Relaxed point defects in PAs4In5 (I-4)

Each is one defect in a periodic cell, named by the atoms that it adds and removes. Nearby atoms may have rearranged, and its site needn't be the most stable one. Unless it was free, the lattice is the bulk crystal's, which may come from another functional.

One P vacancy (As20In25P4, charge -3), relaxed in r2SCAN:
49
Lattice="0 9.5903 0 -9.5903 0 0 -4.7952 4.7952 15.1701" pbc="T T T"
As -3.687 1.844 0.064
As -5.895 7.732 0.071
In -1.508 0.465 1.266
In -8.062 9.106 1.3
In -5.704 2.891 1.511
In -9.59 4.795 1.473
In -3.879 6.694 1.512
As -0.986 2.747 2.878
As -8.588 6.829 2.888
P -4.782 4.788 3.001
As -6.676 0.99 3.086
As -2.886 8.603 3.065
In -2.876 3.812 4.43
In -6.699 5.764 4.421
In -8.662 1.938 4.532
In -10.503 7.651 4.525
In -4.78 9.59 4.58
P -9.589 9.587 6.01
As -3.823 1.954 6.078
As -7.652 3.868 6.056
As -1.928 5.726 6.053
As -5.743 7.627 6.066
In -7.708 8.664 7.503
In -11.464 10.495 7.517
In -5.739 2.93 7.645
In -9.588 4.792 7.597
In -3.848 6.657 7.651
P -4.79 4.792 9.144
As -8.631 6.761 9.083
As -12.47 8.645 9.128
As -6.708 10.523 9.111
As -10.558 12.416 9.081
In -12.486 3.796 10.629
In -6.696 5.792 10.622
In -10.526 7.718 10.68
In -8.661 11.438 10.657
In -4.81 9.588 10.759
As -7.709 3.831 12.067
As -11.499 5.748 12.099
P -9.595 9.589 12.181
As -5.663 7.577 12.276
As -3.928 11.596 12.277
In -9.592 4.787 13.658
In -7.67 8.647 13.673
In -11.515 10.521 13.686
In -13.477 6.071 13.902
In -5.754 13.087 13.871
As -12.508 8.463 15.102
As -6.68 10.71 15.092

One P vacancy (As20In25P4, charge +1), relaxed in r2SCAN:
49
Lattice="0 9.5903 0 -9.5903 0 0 -4.7952 4.7952 15.1701" pbc="T T T"
As -7.664 3.779 0.013
As -1.92 5.822 -0.002
In -1.823 0.896 1.387
In -7.756 8.653 1.403
In -9.603 4.792 1.51
In -5.714 2.899 1.569
In -3.865 6.673 1.572
As -6.768 0.948 2.99
As -10.534 2.824 2.989
P -4.798 4.789 3.027
As -8.651 6.742 2.999
As -2.832 8.627 3.002
In -2.921 3.824 4.486
In -6.672 5.751 4.493
In -4.801 9.585 4.509
In -8.659 1.882 4.595
In -10.526 7.7 4.597
As -7.657 3.844 6.045
As -3.843 1.918 6.055
As -1.932 5.732 6.05
As -5.753 7.662 6.055
P -9.588 9.583 6.074
In -11.466 10.523 7.549
In -5.742 2.908 7.62
In -9.588 4.787 7.58
In -3.859 6.671 7.617
In -7.711 8.646 7.556
P -4.797 4.791 9.091
As -8.651 6.72 9.115
As -12.468 8.636 9.117
As -6.718 10.539 9.118
As -10.53 12.445 9.115
In -12.508 3.83 10.56
In -6.683 5.733 10.565
In -10.554 7.708 10.675
In -4.799 9.595 10.674
In -8.621 11.465 10.688
As -11.547 5.715 12.144
P -9.586 9.582 12.134
As -7.607 3.85 12.169
As -5.755 7.617 12.169
As -13.434 11.559 12.194
In -9.58 4.791 13.629
In -7.69 8.688 13.601
In -11.477 10.491 13.599
In -13.478 6.579 13.751
In -5.657 12.67 13.824
As -8.598 6.734 15.141
As -10.569 12.44 15.143

One P vacancy (As20In25P4, charge -1), relaxed in r2SCAN:
49
Lattice="0 9.5903 0 -9.5903 0 0 -4.7952 4.7952 15.1701" pbc="T T T"
As -7.655 3.849 0.007
As -1.944 5.744 0.007
In -1.871 0.595 1.091
In -7.707 9.003 1.089
In -9.591 4.802 1.538
In -5.742 2.957 1.581
In -3.845 6.648 1.591
As -0.99 2.686 2.823
As -8.592 6.919 2.82
As -6.731 0.984 3.03
As -2.854 8.627 3.031
P -4.794 4.799 3.07
In -2.865 3.776 4.429
In -6.732 5.815 4.429
In -8.708 1.886 4.537
In -10.471 7.703 4.53
In -4.798 9.589 4.528
As -7.683 3.855 6.007
As -11.484 5.73 6.007
As -3.825 1.927 6.061
As -5.751 7.654 6.055
P -9.586 9.585 6.073
In -5.752 2.908 7.606
In -9.585 4.781 7.595
In -3.836 6.655 7.603
In -7.695 8.651 7.558
In -11.478 10.501 7.56
P -4.794 4.785 9.081
As -8.615 6.725 9.12
As -2.915 8.642 9.147
As -6.678 10.514 9.146
As -10.571 12.438 9.124
In -12.558 3.793 10.625
In -6.63 5.772 10.618
In -10.543 7.707 10.656
In -8.634 11.45 10.651
In -4.801 9.572 10.841
As -7.622 3.827 12.106
As -11.561 5.741 12.096
P -9.588 9.58 12.128
As -5.615 7.5 12.363
As -3.976 11.647 12.363
In -9.589 4.795 13.549
In -7.692 8.617 13.602
In -11.475 10.554 13.609
In -13.239 6.325 14.099
In -5.935 12.842 14.095
As -8.688 6.722 15.141
As -10.488 12.459 15.14

One P vacancy (As20In25P4, charge -4, atomic moments summing to 0.5 μB), relaxed in r2SCAN:
49
Lattice="0 9.5903 0 -9.5903 0 0 -4.7952 4.7952 15.1701" pbc="T T T"
As -3.749 1.877 0.061
As -5.84 7.699 0.062
In -1.464 0.621 1.176
In -8.108 8.987 1.189
In -5.743 2.899 1.523
In -9.584 4.801 1.494
In -3.839 6.695 1.513
As -0.989 2.79 2.931
As -8.586 6.822 2.918
P -4.781 4.797 3.013
As -2.847 8.668 3
As -6.714 10.526 3.032
In -6.704 5.757 4.435
In -8.647 1.921 4.522
In -2.881 3.832 4.454
In -10.52 7.681 4.507
In -4.778 9.593 4.527
P -9.59 9.59 6.021
As -3.829 1.944 6.074
As -7.643 3.851 6.06
As -1.931 5.754 6.055
As -5.739 7.642 6.056
In -7.709 8.655 7.509
In -11.467 10.501 7.524
In -9.587 4.795 7.583
In -3.856 6.66 7.647
In -5.736 2.923 7.651
P -4.788 4.792 9.144
As -8.63 6.744 9.091
As -12.459 8.629 9.121
As -6.723 10.529 9.107
As -10.56 12.434 9.081
In -12.481 3.817 10.645
In -6.703 5.757 10.639
In -10.538 7.678 10.704
In -4.813 9.569 10.721
In -8.657 11.472 10.675
As -7.648 13.394 12.138
As -11.563 5.76 12.172
As -5.683 7.587 12.242
P -9.594 9.584 12.156
As -3.899 11.549 12.221
In -9.591 4.786 13.657
In -7.687 8.635 13.661
In -11.494 10.524 13.672
In -13.611 6.123 14.009
In -5.606 13.007 13.955
As -12.512 8.504 15.108
As -6.672 10.662 15.097

One As vacancy (As19In25P5, charge +3), relaxed in r2SCAN:
49
Lattice="0 9.5903 0 -9.5903 0 0 -4.7952 4.7952 15.1701" pbc="T T T"
As -5.741 7.639 0.036
P -0.024 9.584 0.016
In -7.721 8.643 1.438
In -1.919 0.92 1.474
In -3.822 6.669 1.573
In -5.393 2.725 1.899
In -9.944 4.947 1.867
As -2.865 8.623 3.038
As -0.979 2.781 3.088
P -4.777 4.83 3.079
As -8.587 6.766 3.072
As -6.776 10.496 3.065
In -2.907 3.858 4.596
In -6.68 5.713 4.574
In -10.533 7.744 4.623
In -4.792 9.553 4.585
In -8.635 1.893 4.669
As -7.654 3.835 6.1
As -1.92 5.777 6.075
As -5.767 7.646 6.083
P -9.584 9.595 6.086
As -3.847 11.506 6.076
In -7.712 8.649 7.544
In -11.467 10.541 7.533
In -5.72 2.919 7.634
In -9.594 4.805 7.59
In -3.863 6.672 7.615
P -4.803 4.809 9.095
As -8.637 6.734 9.092
As -12.446 8.629 9.062
As -6.712 10.547 9.073
As -10.534 12.448 9.089
In -12.498 3.866 10.504
In -6.707 5.724 10.538
In -4.771 9.586 10.542
In -10.544 7.725 10.596
In -8.606 11.487 10.604
As -7.655 3.836 12.129
As -11.474 5.752 12.101
As -5.806 7.705 12.088
P -9.537 9.569 12.083
As -3.888 11.543 12.086
In -11.278 10.911 13.255
In -13.646 6.324 13.356
In -7.719 8.649 13.629
In -9.585 4.762 13.652
In -5.751 12.511 13.688
As -8.651 6.722 15.146
As -6.716 10.543 15.147

One As vacancy (As19In25P5, charge -3), relaxed in r2SCAN:
49
Lattice="0 9.5903 0 -9.5903 0 0 -4.7952 4.7952 15.1701" pbc="T T T"
As -3.989 2.025 0.07
As -1.763 5.654 0.062
In -9.155 4.297 1.277
In -1.918 0.973 1.432
In -6.133 3.407 1.355
In -7.705 8.657 1.432
In -3.811 6.659 1.505
As -6.7 1.08 2.878
As -8.66 6.612 2.869
As -2.85 8.631 2.999
As -0.973 2.846 3.053
P -4.759 4.847 3.076
In -4.829 9.633 4.449
In -8.637 1.814 4.525
In -2.907 3.863 4.507
In -6.691 5.811 4.453
In -10.489 7.667 4.511
As -7.654 3.831 6
As -3.824 1.916 6.055
As -1.925 5.77 6.069
As -5.749 7.703 6.058
P -9.584 9.557 6.06
In -5.736 2.929 7.589
In -9.585 4.753 7.558
In -3.856 6.696 7.642
In -7.704 8.652 7.564
In -11.47 10.511 7.563
P -4.778 4.774 9.111
As -8.636 6.69 9.08
As -12.45 8.631 9.15
As -6.74 10.591 9.093
As -10.577 12.465 9.134
In -6.683 5.705 10.582
In -12.529 3.856 10.722
In -10.505 7.646 10.709
In -4.82 9.657 10.668
In -8.664 11.482 10.699
As -5.79 7.655 12.08
P -9.57 9.57 12.11
As -7.663 13.427 12.191
As -11.625 5.837 12.279
As -13.319 11.436 12.284
In -7.703 8.645 13.615
In -9.644 4.794 13.729
In -5.685 12.498 13.752
In -13.457 7.256 13.915
In -11.518 9.888 13.862
P -14.352 4.943 15.108
As -10.602 12.289 15.1

One As vacancy (As19In25P5, charge +1), relaxed in r2SCAN:
49
Lattice="0 9.5903 0 -9.5903 0 0 -4.7952 4.7952 15.1701" pbc="T T T"
P -9.587 0.069 0.016
As -5.758 7.593 0.021
In -5.859 2.985 1.433
In -9.517 4.749 1.442
In -1.917 0.952 1.489
In -7.711 8.657 1.469
In -3.823 6.66 1.57
As -6.747 1.007 2.971
As -10.52 2.862 3.005
P -4.839 4.784 2.98
As -8.606 6.699 2.987
As -2.861 8.628 3.026
In -2.929 3.855 4.458
In -6.672 5.745 4.511
In -4.793 9.627 4.52
In -8.643 1.872 4.593
In -10.531 7.68 4.57
As -1.944 5.739 6.048
As -5.747 7.68 6.044
As -3.828 1.946 6.056
As -7.652 3.834 6.066
P -9.58 9.569 6.051
In -7.699 8.646 7.541
In -11.467 10.524 7.531
In -5.736 2.917 7.639
In -9.585 4.792 7.586
In -3.859 6.673 7.624
P -4.776 4.784 9.126
As -8.608 6.724 9.115
As -12.455 8.633 9.095
As -6.755 10.552 9.118
As -10.564 12.458 9.116
In -12.504 3.842 10.64
In -6.651 5.72 10.6
In -10.527 7.698 10.646
In -4.8 9.608 10.609
In -8.688 11.467 10.691
As -7.65 13.415 12.143
As -11.52 5.786 12.183
As -5.731 7.685 12.156
P -9.622 9.553 12.168
As -13.405 11.468 12.202
In -7.708 8.646 13.604
In -9.595 4.754 13.651
In -11.508 10.38 13.735
In -5.705 12.546 13.688
In -13.411 6.781 13.755
As -6.677 10.552 15.142
As -8.688 6.733 15.154

One As vacancy (As19In25P5, charge -1), relaxed in r2SCAN:
49
Lattice="0 9.5903 0 -9.5903 0 0 -4.7952 4.7952 15.1701" pbc="T T T"
As -5.743 7.674 0.014
P -0.021 9.595 0.02
In -5.779 3.304 1.135
In -9.536 4.401 1.091
In -1.887 0.918 1.521
In -7.712 8.66 1.493
In -3.842 6.727 1.58
As -6.706 1.169 2.805
As -8.664 6.54 2.804
As -10.543 2.869 3.03
P -4.809 4.834 3.014
As -2.862 8.639 3.08
In -6.735 5.755 4.45
In -8.599 1.875 4.528
In -2.934 3.865 4.469
In -10.473 7.623 4.509
In -4.863 9.689 4.459
As -5.779 7.69 6.005
P -9.545 9.559 6.005
As -3.833 1.942 6.052
As -7.649 3.834 6.066
As -1.926 5.743 6.057
In -11.451 10.507 7.508
In -5.723 2.918 7.646
In -9.596 4.759 7.601
In -3.87 6.676 7.609
In -7.701 8.64 7.557
As -8.653 6.714 9.123
As -12.453 8.628 9.085
As -6.725 10.554 9.128
As -10.608 12.458 9.149
P -4.75 4.767 9.151
In -6.668 5.708 10.575
In -10.579 7.65 10.708
In -4.756 9.632 10.665
In -8.684 11.465 10.677
In -12.515 3.842 10.801
As -5.719 7.645 12.111
P -9.623 9.563 12.123
As -7.657 13.413 12.14
As -11.671 5.889 12.367
As -13.277 11.364 12.371
In -7.694 8.645 13.52
In -9.599 4.825 13.654
In -5.706 12.48 13.696
In -11.273 10.165 14.049
In -13.63 7.026 14.098
As -8.584 6.745 15.146
As -6.761 10.537 15.139

One As vacancy (As19In25P5, charge +2, atomic moments summing to 0.4 μB), relaxed in r2SCAN:
49
Lattice="0 9.5903 0 -9.5903 0 0 -4.7952 4.7952 15.1701" pbc="T T T"
P -0.014 0.021 0.017
As -5.736 7.64 0.043
In -1.912 0.919 1.491
In -7.735 8.631 1.457
In -9.687 4.788 1.602
In -3.806 6.651 1.572
In -5.546 2.783 1.752
P -4.802 4.81 3.045
As -8.61 6.705 3.018
As -2.871 8.615 3.039
As -6.779 10.507 3.049
As -0.969 2.812 3.054
In -2.912 3.859 4.538
In -6.688 5.732 4.54
In -8.657 1.883 4.639
In -10.532 7.701 4.591
In -4.794 9.577 4.568
As -3.839 1.927 6.067
As -7.653 3.833 6.079
As -1.93 5.758 6.069
As -5.766 7.654 6.071
P -9.591 9.575 6.068
In -7.716 8.646 7.543
In -11.471 10.533 7.535
In -5.728 2.918 7.63
In -9.587 4.796 7.589
In -3.862 6.675 7.618
P -4.798 4.801 9.103
As -8.624 6.727 9.104
As -12.453 8.63 9.081
As -6.731 10.549 9.085
As -10.556 12.457 9.104
In -12.506 3.882 10.565
In -6.681 5.721 10.572
In -10.543 7.697 10.618
In -4.799 9.579 10.571
In -8.639 11.484 10.63
As -5.773 7.684 12.126
P -9.566 9.56 12.099
As -3.888 11.531 12.107
As -7.664 13.423 12.134
As -11.52 5.781 12.159
In -11.345 10.795 13.373
In -9.598 4.773 13.643
In -13.514 6.628 13.637
In -7.709 8.661 13.613
In -5.743 12.538 13.691
As -8.644 6.724 15.143
As -6.696 10.548 15.142

One As vacancy (As19In25P5, charge -2, atomic moments summing to 0.5 μB), relaxed in r2SCAN:
49
Lattice="0 9.5903 0 -9.5903 0 0 -4.7952 4.7952 15.1701" pbc="T T T"
As -3.9 1.999 0.033
As -1.853 5.694 0.025
In -5.983 3.354 1.234
In -9.336 4.339 1.168
In -1.909 0.943 1.473
In -3.823 6.693 1.543
In -7.706 8.655 1.465
As -6.705 1.122 2.844
As -8.654 6.567 2.833
As -0.96 2.851 3.039
P -4.785 4.838 3.041
As -2.855 8.635 3.041
In -8.618 1.846 4.53
In -2.917 3.864 4.484
In -6.709 5.778 4.453
In -10.477 7.643 4.507
In -4.848 9.658 4.455
As -7.653 3.833 6.038
As -5.767 7.695 6.033
P -9.564 9.559 6.032
As -3.826 1.93 6.051
As -1.926 5.757 6.062
In -11.46 10.51 7.535
In -5.729 2.923 7.615
In -9.593 4.759 7.581
In -3.865 6.684 7.623
In -7.703 8.647 7.562
P -4.765 4.771 9.13
As -8.648 6.705 9.105
As -12.452 8.63 9.115
As -6.73 10.573 9.111
As -10.593 12.463 9.143
In -6.677 5.706 10.576
In -10.544 7.656 10.71
In -4.785 9.642 10.666
In -8.671 11.478 10.686
In -12.526 3.851 10.761
As -5.758 7.651 12.095
P -9.589 9.569 12.116
As -7.661 13.424 12.167
As -11.644 5.868 12.327
As -13.3 11.403 12.323
In -7.696 8.647 13.575
In -9.615 4.819 13.696
In -5.7 12.484 13.723
In -13.551 7.113 14.008
In -11.39 10.053 13.958
As -10.562 12.386 15.142
P -4.794 4.863 15.15

One As vacancy (As19In25P5, charge -4, atomic moments summing to 0.5 μB), relaxed in r2SCAN:
49
Lattice="0 9.5903 0 -9.5903 0 0 -4.7952 4.7952 15.1701" pbc="T T T"
As -3.935 1.987 0.064
As -1.826 5.679 0.064
In -9.105 4.448 1.186
In -6.16 3.312 1.262
In -1.875 0.969 1.423
In -3.851 6.668 1.511
In -7.703 8.659 1.453
As -6.703 1.078 2.901
As -8.664 6.655 2.924
As -10.53 2.909 2.983
P -4.789 4.807 3.038
As -2.848 8.64 3.006
In -6.681 5.796 4.446
In -8.66 1.846 4.504
In -2.9 3.863 4.46
In -10.493 7.691 4.536
In -4.833 9.633 4.454
As -3.822 1.93 6.047
As -7.659 3.834 6.01
As -1.929 5.762 6.065
As -5.742 7.694 6.056
P -9.588 9.59 6.064
In -5.739 2.922 7.593
In -9.587 4.762 7.569
In -3.856 6.689 7.641
In -7.701 8.658 7.55
In -11.479 10.517 7.562
P -4.79 4.781 9.104
As -8.635 6.71 9.085
As -12.453 8.63 9.147
As -6.739 10.576 9.102
As -10.569 12.453 9.131
In -6.677 5.732 10.601
In -12.539 3.838 10.69
In -10.505 7.663 10.721
In -4.827 9.622 10.69
In -8.676 11.448 10.723
As -5.735 7.626 12.148
As -11.598 5.794 12.226
P -9.622 9.573 12.17
As -7.663 13.421 12.173
As -13.334 11.443 12.259
In -7.703 8.638 13.617
In -9.63 4.792 13.719
In -5.702 12.479 13.747
In -13.314 7.183 13.991
In -11.63 9.918 13.956
P -14.339 4.892 15.107
As -10.616 12.319 15.106

One In vacancy (As20In24P5, charge -3), loosely relaxed in r2SCAN:
49
Lattice="0 9.5903 0 -9.5903 0 0 -4.7952 4.7952 15.1701" pbc="T T T"
As -3.825 1.939 0.014
As -5.758 7.635 0.021
P -9.587 9.58 0.017
As -7.927 3.974 0.218
As -1.653 5.583 0.233
In -5.825 2.963 1.465
In -3.75 6.623 1.471
In -1.818 1.035 1.562
In -7.761 8.553 1.571
As -10.4 3.153 2.787
As -8.779 6.459 2.82
As -6.74 0.964 3.019
P -4.797 4.797 3.014
As -2.836 8.632 3.02
In -2.818 3.82 4.368
In -6.769 5.783 4.381
In -8.763 1.938 4.471
In -10.413 7.675 4.494
In -4.789 9.593 4.511
As -3.813 1.957 6.029
As -7.654 3.837 6.022
As -1.933 5.759 6.021
As -5.762 7.644 6.035
P -9.583 9.608 6.03
In -9.59 4.797 7.541
In -7.7 8.671 7.511
In -11.474 10.519 7.517
In -5.737 2.922 7.586
In -3.85 6.664 7.592
P -4.79 4.79 9.1
As -8.617 6.729 9.092
As -12.451 8.623 9.101
As -6.72 10.558 9.104
As -10.555 12.455 9.098
In -12.516 3.839 10.618
In -6.666 5.734 10.61
In -10.513 7.701 10.681
In -4.793 9.584 10.661
In -8.663 11.473 10.686
As -11.536 5.764 12.163
As -5.749 7.646 12.178
P -9.586 9.585 12.163
As -13.425 11.514 12.186
As -7.632 13.404 12.171
In -9.588 4.787 13.689
In -7.664 8.749 13.714
In -11.505 10.414 13.72
In -13.396 6.761 13.828
In -5.78 12.394 13.837

One In vacancy (As20In24P5, charge -2, atomic moments summing to 0.6 μB), relaxed in r2SCAN:
49
Lattice="0 9.5903 0 -9.5903 0 0 -4.7952 4.7952 15.1701" pbc="T T T"
As -3.835 1.929 0.028
As -5.758 7.616 0.023
P -9.571 9.591 0.025
As -7.921 3.971 0.178
As -1.746 5.623 0.158
In -5.828 2.977 1.48
In -3.783 6.63 1.542
In -1.824 1.02 1.571
In -7.751 8.561 1.59
As -10.434 3.138 2.784
As -8.78 6.484 2.828
As -6.742 0.988 3.01
P -4.813 4.793 3.035
As -2.837 8.627 3.033
In -2.819 3.805 4.385
In -6.779 5.798 4.398
In -8.762 1.944 4.471
In -10.396 7.686 4.508
In -4.796 9.599 4.52
As -3.825 1.955 6.037
As -7.668 3.845 6.011
As -1.936 5.764 6.007
As -5.762 7.653 6.04
P -9.588 9.623 6.031
In -9.598 4.801 7.541
In -7.708 8.673 7.513
In -11.47 10.526 7.523
In -5.746 2.925 7.583
In -3.844 6.666 7.595
P -4.793 4.79 9.093
As -8.618 6.725 9.091
As -12.446 8.627 9.103
As -6.717 10.56 9.099
As -10.544 12.457 9.101
In -12.508 3.844 10.603
In -6.667 5.72 10.606
In -10.507 7.693 10.682
In -4.792 9.586 10.655
In -8.649 11.47 10.685
As -11.519 5.747 12.162
As -5.734 7.632 12.167
P -9.57 9.581 12.158
As -13.399 11.511 12.179
As -7.63 13.396 12.184
In -9.585 4.772 13.704
In -7.665 8.679 13.686
In -11.486 10.399 13.708
In -13.381 6.752 13.811
In -5.718 12.427 13.815

One interstitial P atom (As20In25P6, charge +1), loosely relaxed in r2SCAN:
51
Lattice="0 9.5903 0 -9.5903 0 0 -4.7952 4.7952 15.1701" pbc="T T T"
As -3.812 1.921 0.007
As -7.651 3.831 0.006
As -1.931 5.729 0.006
As -5.74 7.642 0.032
P -9.573 9.591 0.023
In -1.862 0.93 1.482
In -5.725 2.914 1.54
In -9.594 4.769 1.518
In -7.692 8.642 1.479
In -3.832 6.68 1.577
As -6.73 0.972 3.01
As -10.521 2.829 3.04
P -4.794 4.79 3.01
As -8.638 6.721 2.994
As -2.846 8.64 3.045
In -2.917 3.816 4.444
In -6.698 5.723 4.441
In -4.798 9.633 4.51
In -8.633 1.851 4.611
In -10.48 7.746 4.563
As -11.438 5.707 5.944
As -7.671 3.859 6.032
As -5.793 7.675 5.962
As -3.847 1.958 6.069
P -9.533 9.556 6.102
In -3.805 6.682 7.311
In -11.466 10.527 7.479
In -5.754 2.997 7.596
In -9.612 4.753 7.569
In -7.627 8.613 7.603
As -8.717 6.715 9.083
As -12.469 8.603 9.124
As -6.753 10.627 9.084
As -10.569 12.423 9.089
P -4.733 4.899 9.184
P -4.74 7.085 9.884
In -12.454 3.868 10.598
In -6.956 5.625 10.648
In -10.555 7.705 10.683
In -4.842 9.808 10.663
In -8.695 11.456 10.653
As -5.713 7.63 12.141
P -9.603 9.583 12.128
As -11.505 5.756 12.16
As -13.368 11.592 12.215
As -7.696 13.317 12.232
In -7.751 8.656 13.619
In -9.614 4.79 13.699
In -13.417 6.657 13.728
In -11.436 10.511 13.653
In -5.704 12.497 13.764

One interstitial P atom (As20In25P6, charge +3), relaxed in r2SCAN:
51
Lattice="0 9.5903 0 -9.5903 0 0 -4.7952 4.7952 15.1701" pbc="T T T"
As -1.872 5.843 0.047
P -0.061 9.432 0.124
In -1.96 1.116 1.5
In -9.535 4.675 1.517
P -0.873 7.746 1.453
In -7.486 8.714 1.496
In -5.718 2.935 1.573
In -3.953 6.655 1.568
As -8.689 6.796 2.985
As -2.786 8.609 2.998
As -6.689 1.019 3.073
As -10.535 2.883 3.111
P -4.797 4.79 3.054
In -2.91 3.893 4.548
In -8.642 1.871 4.636
In -6.597 5.703 4.598
In -4.807 9.64 4.617
In -10.531 7.72 4.758
As -3.805 1.955 6.078
As -7.677 3.844 6.073
As -11.523 5.743 6.119
As -5.734 7.676 6.073
P -9.566 9.618 6.113
In -5.729 2.925 7.623
In -9.575 4.81 7.621
In -7.689 8.671 7.565
In -11.462 10.547 7.566
In -3.84 6.686 7.658
P -4.79 4.802 9.088
As -8.618 6.753 9.101
As -12.431 8.639 9.099
As -6.715 10.566 9.093
As -10.535 12.46 9.091
In -12.492 3.862 10.521
In -6.666 5.751 10.529
In -4.784 9.583 10.581
In -8.65 11.476 10.617
In -10.517 7.724 10.654
As -7.685 3.872 12.064
As -11.497 5.729 12.105
As -5.747 7.649 12.134
P -9.582 9.623 12.115
As -13.365 11.509 12.069
In -7.721 8.64 13.528
In -5.73 12.492 13.453
In -9.556 4.828 13.618
In -13.377 6.732 13.612
In -11.471 10.518 13.575
As -8.656 6.791 15.14
As -10.511 12.453 15.099
As -12.406 8.615 15.161

One interstitial P atom (As20In25P6, charge -1), loosely relaxed in r2SCAN:
51
Lattice="0 9.5903 0 -9.5903 0 0 -4.7952 4.7952 15.1701" pbc="T T T"
As -3.737 1.93 0.013
As -7.615 3.853 0.005
As -1.868 5.777 0.003
In -7.71 8.648 1.444
In -5.649 2.946 1.505
In -3.845 6.67 1.507
In -1.806 0.939 1.556
In -9.557 4.785 1.562
As -6.585 0.946 2.916
P -4.685 4.778 3.011
As -8.549 6.744 3.047
As -2.846 8.563 2.971
As -10.387 2.829 3.114
In -2.832 3.775 4.531
In -6.483 5.888 4.463
In -4.684 9.653 4.516
In -8.225 2.062 4.579
In -10.55 7.563 4.585
P -10.596 9.86 5.499
As -7.584 4.146 6.042
As -4.063 2.059 6.096
As -1.946 5.68 6.11
As -5.583 7.732 6.062
P -8.855 10.466 6.682
In -9.613 4.725 7.596
In -7.506 8.611 7.606
In -11.862 10.419 7.578
In -5.903 3.006 7.685
In -3.835 6.621 7.671
As -10.572 12.317 9.038
As -8.599 6.695 9.087
P -4.782 4.784 9.168
As -12.477 8.526 9.245
As -6.593 10.545 9.216
In -12.413 3.85 10.557
In -6.654 5.755 10.608
In -8.626 11.435 10.624
In -10.434 7.701 10.691
In -4.723 9.623 10.764
As -11.472 5.755 12.148
As -7.655 13.411 12.12
As -5.724 7.654 12.184
P -9.535 9.589 12.165
As -13.346 11.579 12.191
In -7.655 8.665 13.647
In -11.421 10.527 13.619
In -9.544 4.802 13.672
In -13.39 6.684 13.707
In -5.713 12.527 13.683
P -14.366 4.815 15.162
As -10.535 12.451 15.158

One interstitial P atom (As20In25P6, charge -3), loosely relaxed in r2SCAN:
51
Lattice="0 9.5903 0 -9.5903 0 0 -4.7952 4.7952 15.1701" pbc="T T T"
As -4.002 1.978 0.145
As -2.125 5.895 0.114
In -7.928 8.477 1.389
In -9.746 4.795 1.493
In -1.944 1.061 1.576
In -6.223 2.673 1.641
In -4.17 6.731 1.986
P -3.75 4.221 2.547
As -8.792 6.665 3.05
As -10.157 2.728 3.08
As -2.771 8.713 3.118
As -6.747 10.116 3.07
P -5.547 3.808 3.747
In -6.281 6.24 3.857
In -2.401 3.871 4.594
In -4.663 9.663 4.648
In -8.339 1.802 4.731
In -10.494 7.782 4.68
As -7.583 3.999 6
As -3.752 2.074 6.107
As -5.752 7.696 6.099
As -11.43 5.839 6.234
P -9.549 9.626 6.188
In -5.784 2.985 7.602
In -9.494 4.687 7.641
In -7.671 8.635 7.619
In -11.508 10.533 7.599
In -3.911 6.674 7.658
As -8.659 6.713 9.149
As -6.717 10.594 9.129
P -4.828 4.815 9.166
As -2.903 8.622 9.158
As -10.579 12.431 9.188
In -12.541 3.862 10.613
In -6.723 5.752 10.632
In -10.565 7.693 10.691
In -4.834 9.601 10.675
In -8.656 11.463 10.701
As -11.575 5.758 12.161
As -5.877 7.697 12.194
P -9.607 9.569 12.155
As -3.867 11.537 12.174
As -7.701 13.429 12.165
In -11.466 10.551 13.606
In -9.613 4.833 13.714
In -13.542 6.672 13.662
In -5.798 12.467 13.733
In -7.794 8.7 13.787
P -4.93 4.842 15.145
As -12.6 8.66 15.093
As -10.607 12.452 15.16

One interstitial P atom (As20In25P6, charge +2, atomic moments summing to 0.5 μB), loosely relaxed in r2SCAN:
51
Lattice="0 9.5903 0 -9.5903 0 0 -4.7952 4.7952 15.1701" pbc="T T T"
As -7.643 3.818 0.009
As -1.892 5.793 0.018
P -0.029 9.512 0.057
P -1.372 7.953 1.115
In -1.919 1.196 1.514
In -7.629 8.645 1.525
In -5.738 2.931 1.588
In -9.514 4.811 1.554
In -3.999 6.62 1.614
As -6.716 0.984 3.042
As -2.807 8.649 3.039
As -10.481 2.94 3.121
P -4.79 4.751 3.105
As -8.575 6.74 3.076
In -2.882 3.879 4.57
In -6.658 5.727 4.57
In -4.857 9.64 4.627
In -8.605 1.881 4.652
In -10.465 7.706 4.659
As -3.788 1.935 6.089
As -7.617 3.829 6.105
As -11.489 5.768 6.096
As -5.709 7.647 6.092
P -9.55 9.598 6.095
In -5.692 2.916 7.647
In -9.551 4.802 7.593
In -3.81 6.68 7.65
In -7.67 8.658 7.555
In -11.434 10.521 7.56
As -10.526 2.871 9.079
P -4.759 4.803 9.107
As -8.61 6.743 9.1
As -12.409 8.622 9.107
As -6.7 10.556 9.099
In -12.456 3.876 10.542
In -6.654 5.754 10.532
In -4.767 9.575 10.575
In -8.641 11.479 10.612
In -10.506 7.702 10.666
As -7.677 3.868 12.074
As -11.481 5.731 12.149
As -5.739 7.661 12.125
P -9.585 9.621 12.103
As -13.317 11.488 12.059
In -5.689 12.479 13.414
In -7.738 8.625 13.512
In -13.414 6.708 13.639
In -11.448 10.493 13.614
In -9.546 4.786 13.67
As -8.657 6.787 15.154
As -10.547 12.444 15.154
